Relaxed crystal structures

KTm(SO4)2 (C2/m), relaxed in r2SCAN:
{"group": "C2/m", "cell": {"a": 8.671, "b": 5.406, "c": 8.042, "beta": 93.16}, "sites": [["K", "2a", 0, 0, 0], ["Tm", "2c", 0, 0, 0.5], ["S", "4i", 0.3658, 0, 0.7215], ["O", "4i", 0.2402, 0, 0.5889], ["O", "4i", 0.3093, 0, 0.8868], ["O", "8j", 0.0371, 0.2774, 0.3045]]}

KY(SO4)2 (P-3m1), relaxed in r2SCAN:
{"group": "P-3m1", "cell": {"a": 5.4, "c": 7.66}, "sites": [["K", "1a", 0, 0, 0], ["Y", "1b", 0, 0, 0.5], ["S", "2d", "1/3", "2/3", 0.248], ["O", "2d", "1/3", "2/3", 0.06], ["O", "6i", 0.1852, 0.8148, 0.3179]]}

K2SO4 (P63mc), relaxed in r2SCAN:
{"group": "P6_3mc", "cell": {"a": 5.664, "c": 8.457}, "sites": [["K", "2a", 0, 0, 0], ["K", "2b", "1/3", "2/3", 0.7647], ["S", "2b", "1/3", "2/3", 0.2932], ["O", "2b", "1/3", "2/3", 0.4679], ["O", "6c", 0.1904, 0.8096, 0.2361]]}

K2S2O7 (Imm2), relaxed in r2SCAN:
{"group": "Imm2", "cell": {"a": 13.933, "b": 5.584, "c": 4.604}, "sites": [["K", "4c", 0.344, 0, 0.809], ["S", "4c", 0.1043, 0, -0.0739], ["O", "2a", 0, 0, 0.1008], ["O", "4c", 0.1707, 0, 0.1695], ["O", "8e", 0.1068, 0.22, 0.7622]]}

K2S2O7 (P1), relaxed in r2SCAN:
{"group": "P1", "cell": {"a": 5.28, "b": 5.166, "c": 7.768, "alpha": 74.82, "beta": 61.71, "gamma": 89.82}, "sites": [["K", "1a", 0.416, 0.283, 0.336], ["K", "1a", 0.3978, 0.5913, 0.8341], ["S", "1a", 0.8832, 0.8042, 0.3164], ["S", "1a", -0.122, 0.0199, 0.9296], ["O", "1a", -0.0641, 0.0581, 0.1165], ["O", "1a", 0.9581, -0.0568, 0.4281], ["O", "1a", -0.3683, 0.1608, 0.9558], ["O", "1a", 0.0727, 0.6144, 0.2346], ["O", "1a", 0.8229, 0.7318, 0.9638], ["O", "1a", 0.5753, 0.7029, 0.4201], ["O", "1a", 0.1519, 0.1539, 0.7517]]}

KAc(SO4)2 (P-42m), relaxed in r2SCAN:
{"group": "P-42m", "cell": {"a": 5.263, "c": 6.571}, "sites": [["K", "1a", 0, 0, 0], ["Ac", "1b", 0.5, 0.5, 0.5], ["S", "1c", 0, 0, 0.5], ["S", "1d", 0.5, 0.5, 0], ["O", "4n", 0.1645, 0.1645, 0.3734], ["O", "4n", 0.3417, 0.3417, 0.8633]]}

KY(SO4)2 (C2), relaxed in r2SCAN:
{"group": "C2", "cell": {"a": 7.958, "b": 4.983, "c": 8.807, "beta": 104.39}, "sites": [["Y", "2a", 0, 0, 0], ["K", "2b", 0, 0.5294, 0.5], ["S", "4c", 0.7616, -0.0084, 0.2251], ["O", "4c", 0.7798, 0.1146, 0.3766], ["O", "4c", 0.6111, 0.8071, 0.1886], ["O", "4c", 0.9199, 0.84, 0.2173], ["O", "4c", 0.7371, 0.196, 0.0949]]}

KY(SO4)2 (C2), relaxed in r2SCAN:
{"group": "C2", "cell": {"a": 7.972, "b": 4.948, "c": 8.624, "beta": 89.3}, "sites": [["Y", "2a", 0, 0, 0], ["K", "2b", 0, 0.0588, 0.5], ["S", "4c", 0.6978, -0.0075, 0.2247], ["O", "4c", 0.6716, 0.1167, 0.3744], ["O", "4c", 0.5614, 0.7993, 0.19], ["O", "4c", 0.8607, 0.8469, 0.2174], ["O", "4c", 0.7067, 0.1954, 0.0941]]}

KLu(SO4)2 (C2), relaxed in r2SCAN:
{"group": "C2", "cell": {"a": 7.908, "b": 4.926, "c": 8.811, "beta": 104.92}, "sites": [["Lu", "2a", 0, 0, 0], ["K", "2b", 0, 0.5372, 0.5], ["S", "4c", 0.7611, -0.0054, 0.2228], ["O", "4c", 0.7811, 0.1122, 0.3763], ["O", "4c", 0.6098, 0.8073, 0.1841], ["O", "4c", 0.9208, 0.8439, 0.2133], ["O", "4c", 0.7346, 0.206, 0.095]]}

KY(SO4)2 (C2), relaxed in PBEsol:
{"group": "C2", "cell": {"a": 7.928, "b": 5, "c": 8.83, "beta": 104.06}, "sites": [["Y", "2a", 0, 0, 0], ["K", "2b", 0, 0.5224, 0.5], ["S", "4c", 0.7603, -0.0088, 0.2228], ["O", "4c", 0.7764, 0.1158, 0.3744], ["O", "4c", 0.6093, 0.8047, 0.1865], ["O", "4c", 0.9214, 0.8405, 0.2163], ["O", "4c", 0.7366, 0.1952, 0.0916]]}
